Relaxed point defects in BaLaMgRuO6 (I-4)

Each is one defect in a periodic cell, named by the atoms that it adds and removes. Nearby atoms may have rearranged, and its site needn't be the most stable one. Unless it was free, the lattice is the bulk crystal's, which may come from another functional.

One interstitial He atom (Ba6HeLa6Mg6O36Ru6), relaxed in r2SCAN with the lattice free:
61
Lattice="-0.0018 0.029 8.0535 8.4442 -2.7849 12.0683 -16.9049 16.8339 -24.0964" pbc="T T T"
O -15.669 15.696 -22.056
Ba -14.135 14.101 -20.103
O -12.914 13.02 -17.788
O -12.96 15.281 -14.226
O -9.946 9.985 -14.132
Mg -11.287 14.038 -14.024
La -10.986 10.957 -12.182
O -11.304 14.338 -11.956
O -10.188 12.487 -10.262
O -7.184 7.213 -10.054
Mg -8.463 11.256 -10.04
Ru -11.283 14.104 -10.001
O -5.908 8.391 -8.103
Ba -11.282 11.273 -8.065
O -8.432 11.444 -7.983
O -11.125 14.041 -8.047
O -7.275 9.7 -6.172
O -4.388 4.48 -6.016
Mg -5.621 8.447 -6.024
Ru -8.423 11.259 -6.05
O -9.654 12.78 -6.015
O -6.884 12.428 -5.831
O -2.99 5.627 -4.098
O -8.495 11.168 -4.073
Ba -2.817 2.815 -4.008
La -5.614 5.637 -3.976
Ba -8.393 8.393 -4.029
La -5.678 11.272 -3.959
O -5.595 8.417 -3.946
O -6.803 10.029 -2.115
O -1.56 1.642 -1.981
Mg -2.806 5.583 -2.047
O -4.435 6.891 -2.036
Ru -5.634 8.446 -1.986
O -4.066 9.586 -1.852
O -0.107 2.783 -0.066
Ba -5.633 5.648 0.012
O -2.72 5.692 0.037
He -4.105 9.626 0.399
O -3.944 7.273 1.817
O -1.664 4.09 1.941
Mg -0.001 2.821 2.006
Ru -2.832 5.656 2.014
O -1.233 6.801 2.181
La 0.045 5.578 3.999
O 0.041 2.923 4.074
O 1.129 1.245 5.889
O -1.141 4.419 5.898
Mg 2.811 0.046 6.035
Ru -0.005 2.831 6.031
O 1.598 3.961 6.234
O 2.823 0.172 8.099
Ru 2.807 0.051 10.049
O 1.668 1.632 9.972
O 4.412 1.168 10.227
O 2.787 0 12.006
Ba 8.422 -2.772 12.06
La 5.644 0.008 12.098
O 4.485 -1.136 14.064
O 7.241 -1.615 14.22
La 8.395 -2.755 16.101
